Relaxed surfaces of PtPdAg (P-3m1)

Miller indices refer to the conventional cell with roughly a = 2.8 Å, c = 13.8 Å. A slab's termination, or an adsorbate's site, needn't be the most stable one. Unless it was free, the lattice is the bulk crystal's, which may come from another functional.

A (0001) slab (2 Ag, 2 Pd and 2 Pt atoms), relaxed in RPBE:
6
Lattice="2.8442 0 0 -1.4221 2.4632 0 0 0 26.0627" pbc="T T F"
Ag 0 1.642 7.214
Pd 0 0 9.586
Pt 1.422 0.821 11.879
Pt 0 1.642 14.184
Pd 0 0 16.477
Ag 1.422 0.821 18.849

A (0001) slab with O added as an adsorbate (8 Ag, 1 O, 8 Pd and 8 Pt atoms), relaxed in RPBE with the first 16 atoms held:
25
Lattice="5.6885 0 0 -2.8442 4.9263 0 0 0 26.0627" pbc="T T F"
Ag 0 1.642 5.964
Ag 2.844 1.642 5.964
Ag -1.422 4.105 5.964
Ag 1.422 4.105 5.964
Pd 0 0 8.336
Pd 2.844 0 8.336
Pd -1.422 2.463 8.336
Pd 1.422 2.463 8.336
Pt 1.422 0.821 10.629
Pt 4.266 0.821 10.629
Pt 0 3.284 10.629
Pt 2.844 3.284 10.629
Pt 0 1.642 12.934
Pt 2.844 1.642 12.934
Pt -1.422 4.105 12.934
Pt 1.422 4.105 12.934
Pd -1.422 2.468 15.192
Pd -2.84 4.924 15.192
Pd -0.004 4.924 15.192
Pd 1.422 2.463 15.308
Ag 4.266 0.821 17.514
Ag 1.422 0.855 17.643
Ag 0.029 3.267 17.643
Ag 2.815 3.267 17.643
O -1.422 4.105 18.991

A (0001) slab with O added as an adsorbate (8 Ag, 1 O, 8 Pd and 8 Pt atoms), relaxed in RPBE with the first 16 atoms held:
25
Lattice="5.6885 0 0 -2.8442 4.9263 0 0 0 26.0627" pbc="T T F"
Ag 0 1.642 5.964
Ag 2.844 1.642 5.964
Ag -1.422 4.105 5.964
Ag 1.422 4.105 5.964
Pd 0 0 8.336
Pd 2.844 0 8.336
Pd -1.422 2.463 8.336
Pd 1.422 2.463 8.336
Pt 1.422 0.821 10.629
Pt 4.266 0.821 10.629
Pt 0 3.284 10.629
Pt 2.844 3.284 10.629
Pt 0 1.642 12.934
Pt 2.844 1.642 12.934
Pt -1.422 4.105 12.934
Pt 1.422 4.105 12.934
Pd 0 0 15.192
Pd 2.844 0.013 15.23
Pd 1.434 2.457 15.23
Pd 4.255 2.457 15.23
Ag 1.445 0.834 17.64
Ag 4.243 0.834 17.64
Ag 0 3.284 17.561
Ag 2.844 3.258 17.64
O 0 0 19.016
